Relaxed crystal structures

PdAuTe4 (P2/m), relaxed in r2SCAN+rVV10:
{"group": "P2/m", "cell": {"a": 5.183, "b": 4.08, "c": 7.343, "beta": 89.47}, "sites": [["Pd", "1a", 0, 0, 0], ["Au", "1f", 0, 0.5, 0.5], ["Te", "2m", 0.2532, 0, 0.6717], ["Te", "2n", 0.2932, 0.5, 0.1326]]}

AgAuTe4 (P2/c), relaxed in r2SCAN+rVV10:
{"group": "P2/c", "cell": {"a": 9.046, "b": 4.505, "c": 14.803, "beta": 145.67}, "sites": [["Au", "2a", 0, 0, 0], ["Ag", "2e", 0, 0.5206, 0.25], ["Te", "4g", 0.2944, 0.0308, 0.9991], ["Te", "4g", 0.2837, 0.4011, 0.2383]]}

PbBiTe4 (P2/m), relaxed in r2SCAN+rVV10:
{"group": "P2/m", "cell": {"a": 5.722, "b": 4.461, "c": 8.005, "beta": 82.24}, "sites": [["Bi", "1a", 0, 0, 0], ["Pb", "1f", 0, 0.5, 0.5], ["Te", "2m", 0.3167, 0, 0.6477], ["Te", "2n", 0.3061, 0.5, 0.1471]]}

PbBiTe4 (P-3m1), relaxed in r2SCAN+rVV10:
{"group": "P-3m1", "cell": {"a": 4.419, "c": 24.312}, "sites": [["Te", "1a", 0, 0, 0], ["Pb", "2d", "1/3", "2/3", 0.0807], ["Te", "2d", "2/3", "1/3", 0.1609], ["Bi", "2c", 0, 0, 0.2448], ["Te", "2d", "1/3", "2/3", 0.3145], ["Te", "2d", "2/3", "1/3", 0.4294], ["Te", "1b", 0, 0, 0.5]]}

PbSnTe4 (P3m1), relaxed in r2SCAN+rVV10:
{"group": "P3m1", "cell": {"a": 4.668, "c": 10.148}, "sites": [["Te", "1a", 0, 0, 0], ["Te", "1b", "1/3", "2/3", 0.157], ["Sn", "1c", "2/3", "1/3", 0.3153], ["Te", "1a", 0, 0, 0.4734], ["Pb", "1b", "1/3", "2/3", 0.6608], ["Te", "1c", "2/3", "1/3", 0.8218]]}

PbSnTe4 (P-3m1), relaxed in r2SCAN+rVV10:
{"group": "P-3m1", "cell": {"a": 4.316, "c": 24.404}, "sites": [["Te", "1a", 0, 0, 0], ["Pb", "2d", "1/3", "2/3", 0.0826], ["Te", "2d", "2/3", "1/3", 0.164], ["Sn", "2c", 0, 0, 0.2455], ["Te", "2d", "1/3", "2/3", 0.3123], ["Te", "2d", "2/3", "1/3", 0.4266], ["Te", "1b", 0, 0, 0.5]]}

SnSbTe4 (P-3m1), relaxed in r2SCAN+rVV10:
{"group": "P-3m1", "cell": {"a": 4.311, "c": 24.491}, "sites": [["Te", "1a", 0, 0, 0], ["Sb", "2d", "1/3", "2/3", 0.0799], ["Te", "2d", "2/3", "1/3", 0.1497], ["Sn", "2c", 0, 0, 0.2446], ["Te", "2d", "1/3", "2/3", 0.3093], ["Te", "2d", "2/3", "1/3", 0.4278], ["Te", "1b", 0, 0, 0.5]]}

BiSnTe4 (P-3m1), relaxed in r2SCAN+rVV10:
{"group": "P-3m1", "cell": {"a": 4.356, "c": 24.631}, "sites": [["Te", "1a", 0, 0, 0], ["Bi", "2d", "1/3", "2/3", 0.0833], ["Te", "2d", "2/3", "1/3", 0.1545], ["Sn", "2c", 0, 0, 0.2498], ["Te", "2d", "1/3", "2/3", 0.3132], ["Te", "2d", "2/3", "1/3", 0.4292], ["Te", "1b", 0, 0, 0.5]]}

PdPtTe4 (P2/m), relaxed in r2SCAN+rVV10:
{"group": "P2/m", "cell": {"a": 5.218, "b": 4.045, "c": 7.021, "beta": 89.75}, "sites": [["Pd", "1a", 0, 0, 0], ["Pt", "1f", 0, 0.5, 0.5], ["Te", "2m", 0.2665, 0, 0.6605], ["Te", "2n", 0.2575, 0.5, 0.1673]]}

SnSbTe4 (P-3m1), relaxed in r2SCAN+rVV10:
{"group": "P-3m1", "cell": {"a": 4.335, "c": 23.96}, "sites": [["Te", "1a", 0, 0, 0], ["Sn", "2d", "1/3", "2/3", 0.0796], ["Te", "2d", "2/3", "1/3", 0.1574], ["Sb", "2c", 0, 0, 0.2403], ["Te", "2d", "1/3", "2/3", 0.3096], ["Te", "2d", "2/3", "1/3", 0.4264], ["Te", "1b", 0, 0, 0.5]]}
